Relaxed surfaces of Ti2SiN (P63/mmc)

Miller indices refer to the conventional cell with roughly a = 3.0 Å, c = 12.7 Å. A slab's termination, or an adsorbate's site, needn't be the most stable one. Unless it was free, the lattice is the bulk crystal's, which may come from another functional.

A (0001) slab (2 N, 2 Si and 4 Ti atoms), relaxed in r2SCAN with the first 4 atoms held:
8
Lattice="2.9705 0 0 -1.4853 2.5726 0 0 0 25.486" pbc="T T F"
Ti 0 1.715 6.151
N 0 0 7.263
Ti 1.485 0.858 8.462
Si 0 1.715 10.486
Ti 1.485 0.858 12.496
N 0 0 13.695
Ti 0 1.715 14.853
Si 1.485 0.858 16.998

A (0001) slab with H added as an adsorbate (1 H, 14 N, 14 Si and 28 Ti atoms), relaxed in r2SCAN with the first 28 atoms held:
57
Lattice="-1.4853 7.7177 0 -7.4263 2.5726 0 0 0 25.486" pbc="T T F"
Si -1.485 0.858 5.991
Si -5.941 3.43 5.991
Si -2.971 3.43 5.991
Si -7.426 6.003 5.991
Si -4.456 6.003 5.991
Si -1.485 6.003 5.991
Si -5.941 8.575 5.991
Ti -2.971 1.715 8.138
Ti -7.426 4.288 8.138
Ti -4.456 4.288 8.138
Ti -1.485 4.288 8.138
Ti -5.941 6.86 8.138
Ti -2.971 6.86 8.138
Ti -7.426 9.433 8.138
N 0 0 9.3
N -4.456 2.573 9.3
N -1.485 2.573 9.3
N -5.941 5.145 9.3
N -2.971 5.145 9.3
N -7.426 7.718 9.3
N -4.456 7.718 9.3
Ti -1.485 0.858 10.486
Ti -5.941 3.43 10.486
Ti -2.971 3.43 10.486
Ti -7.426 6.003 10.486
Ti -4.456 6.003 10.486
Ti -1.485 6.003 10.486
Ti -5.941 8.575 10.486
Si -2.969 1.716 12.493
Si -7.431 4.29 12.489
Si -4.451 4.292 12.489
Si -1.485 4.287 12.493
Si -5.942 6.861 12.493
Si -2.97 6.859 12.493
Si -7.424 9.428 12.489
Ti -1.482 0.86 14.518
Ti -5.94 3.431 14.503
Ti -2.97 3.43 14.52
Ti -7.425 6.003 14.52
Ti -4.454 6 14.518
Ti -1.484 6.004 14.52
Ti -5.943 8.577 14.518
N -4.452 2.571 15.718
N -1.494 2.58 15.714
N -5.94 5.149 15.718
N -2.959 5.151 15.714
N -7.426 7.706 15.714
N -4.455 7.718 15.714
N -1.488 7.717 15.718
Ti -2.962 1.711 16.83
Ti -7.42 4.285 16.825
Ti -4.459 4.285 16.825
Ti -1.484 4.288 16.827
Ti -5.939 6.87 16.83
Ti -2.978 6.857 16.83
Ti -7.426 9.439 16.825
H -5.939 3.43 17.82

A (0001) slab with H added as an adsorbate (1 H, 14 N, 14 Si and 28 Ti atoms), relaxed in r2SCAN with the first 28 atoms held:
57
Lattice="-1.4853 7.7177 0 -7.4263 2.5726 0 0 0 25.486" pbc="T T F"
Si -1.485 0.858 5.991
Si -5.941 3.43 5.991
Si -2.971 3.43 5.991
Si -7.426 6.003 5.991
Si -4.456 6.003 5.991
Si -1.485 6.003 5.991
Si -5.941 8.575 5.991
Ti -2.971 1.715 8.138
Ti -7.426 4.288 8.138
Ti -4.456 4.288 8.138
Ti -1.485 4.288 8.138
Ti -5.941 6.86 8.138
Ti -2.971 6.86 8.138
Ti -7.426 9.433 8.138
N 0 0 9.3
N -4.456 2.573 9.3
N -1.485 2.573 9.3
N -5.941 5.145 9.3
N -2.971 5.145 9.3
N -7.426 7.718 9.3
N -4.456 7.718 9.3
Ti -1.485 0.858 10.486
Ti -5.941 3.43 10.486
Ti -2.971 3.43 10.486
Ti -7.426 6.003 10.486
Ti -4.456 6.003 10.486
Ti -1.485 6.003 10.486
Ti -5.941 8.575 10.486
Si -2.979 1.715 12.494
Si -7.428 4.29 12.492
Si -4.452 4.295 12.494
Si -1.481 4.28 12.494
Si -5.941 6.86 12.498
Si -2.972 6.858 12.492
Si -7.423 9.433 12.492
Ti -1.498 0.861 14.507
Ti -5.932 3.439 14.507
Ti -2.971 3.43 14.513
Ti -7.423 5.997 14.524
Ti -4.452 6.008 14.524
Ti -1.482 5.99 14.507
Ti -5.948 8.576 14.524
N 0 0 15.633
N -4.46 2.573 15.725
N -1.484 2.569 15.725
N -5.94 5.147 15.73
N -2.968 5.149 15.725
N -7.426 7.716 15.73
N -4.458 7.718 15.73
Ti -2.982 1.722 16.825
Ti -7.425 4.227 16.85
Ti -4.444 4.294 16.825
Ti -1.486 4.274 16.825
Ti -5.941 6.86 16.834
Ti -2.919 6.891 16.85
Ti -7.479 9.462 16.85
H 0 0 17.99

A (0001) slab with H added as an adsorbate (1 H, 14 N, 14 Si and 28 Ti atoms), relaxed in r2SCAN with the first 28 atoms held:
57
Lattice="-1.4853 7.7177 0 -7.4263 2.5726 0 0 0 25.486" pbc="T T F"
Ti -2.971 1.715 6.151
Ti -7.426 4.288 6.151
Ti -4.456 4.288 6.151
Ti -1.485 4.288 6.151
Ti -5.941 6.86 6.151
Ti -2.971 6.86 6.151
Ti -7.426 9.433 6.151
N 0 0 7.263
N -4.456 2.573 7.263
N -1.485 2.573 7.263
N -5.941 5.145 7.263
N -2.971 5.145 7.263
N -7.426 7.718 7.263
N -4.456 7.718 7.263
Ti -1.485 0.858 8.462
Ti -5.941 3.43 8.462
Ti -2.971 3.43 8.462
Ti -7.426 6.003 8.462
Ti -4.456 6.003 8.462
Ti -1.485 6.003 8.462
Ti -5.941 8.575 8.462
Si -2.971 1.715 10.486
Si -7.426 4.288 10.486
Si -4.456 4.288 10.486
Si -1.485 4.288 10.486
Si -5.941 6.86 10.486
Si -2.971 6.86 10.486
Si -7.426 9.433 10.486
Ti -1.459 0.855 12.504
Ti -5.955 3.444 12.538
Ti -2.987 3.438 12.463
Ti -7.41 5.981 12.501
Ti -4.456 5.997 12.504
Ti -1.488 6.015 12.489
Ti -5.956 8.575 12.461
N -7.413 2.597 13.743
N -4.491 2.588 13.68
N -1.465 2.552 13.664
N -2.978 5.153 13.673
N -7.424 7.71 13.662
N -4.443 7.708 13.658
N -5.941 5.135 13.755
Ti -2.99 1.718 14.718
Ti -1.509 4.254 14.757
Ti -5.917 6.876 14.824
Ti -4.422 4.293 14.924
Ti -2.948 6.885 14.884
Ti -7.449 9.385 14.87
Ti -7.439 4.319 15.028
Si -1.883 0.969 16.934
Si -2.936 3.211 16.899
Si -7.391 6.56 16.937
Si -5.893 8.534 16.854
Si -5.387 3.043 17.021
Si -1.937 5.427 16.971
Si -4.173 6.373 17.164
H -5.948 3.354 18.361

A (0001) slab (14 N, 14 Si and 28 Ti atoms), relaxed in r2SCAN with the first 28 atoms held:
56
Lattice="-1.4853 7.7177 0 -7.4263 2.5726 0 0 0 25.486" pbc="T T F"
Ti -2.971 1.715 6.151
Ti -7.426 4.288 6.151
Ti -4.456 4.288 6.151
Ti -1.485 4.288 6.151
Ti -5.941 6.86 6.151
Ti -2.971 6.86 6.151
Ti -7.426 9.433 6.151
N 0 0 7.263
N -4.456 2.573 7.263
N -1.485 2.573 7.263
N -5.941 5.145 7.263
N -2.971 5.145 7.263
N -7.426 7.718 7.263
N -4.456 7.718 7.263
Ti -1.485 0.858 8.462
Ti -5.941 3.43 8.462
Ti -2.971 3.43 8.462
Ti -7.426 6.003 8.462
Ti -4.456 6.003 8.462
Ti -1.485 6.003 8.462
Ti -5.941 8.575 8.462
Si -2.971 1.715 10.486
Si -7.426 4.288 10.486
Si -4.456 4.288 10.486
Si -1.485 4.288 10.486
Si -5.941 6.86 10.486
Si -2.971 6.86 10.486
Si -7.426 9.433 10.486
Ti -1.461 0.862 12.518
Ti -5.964 3.447 12.534
Ti -2.98 3.434 12.456
Ti -7.41 5.974 12.505
Ti -4.451 6.003 12.496
Ti -1.486 6.012 12.484
Ti -5.953 8.572 12.458
N -1.472 2.547 13.682
N -7.417 2.6 13.745
N -4.49 2.59 13.658
N -2.972 5.157 13.666
N -7.421 7.702 13.654
N -4.44 7.719 13.671
N -5.944 5.13 13.755
Ti -3.019 1.74 14.757
Ti -1.501 4.25 14.756
Ti -5.911 6.87 14.812
Ti -7.451 9.381 14.836
Ti -4.417 4.296 14.876
Ti -2.951 6.889 14.886
Ti -7.425 4.318 15.088
Si -5.406 3.051 16.943
Si -2.965 3.255 16.932
Si -7.384 6.588 16.939
Si -5.937 8.527 16.858
Si -1.951 0.98 16.982
Si -1.97 5.426 16.974
Si -4.204 6.364 17.147
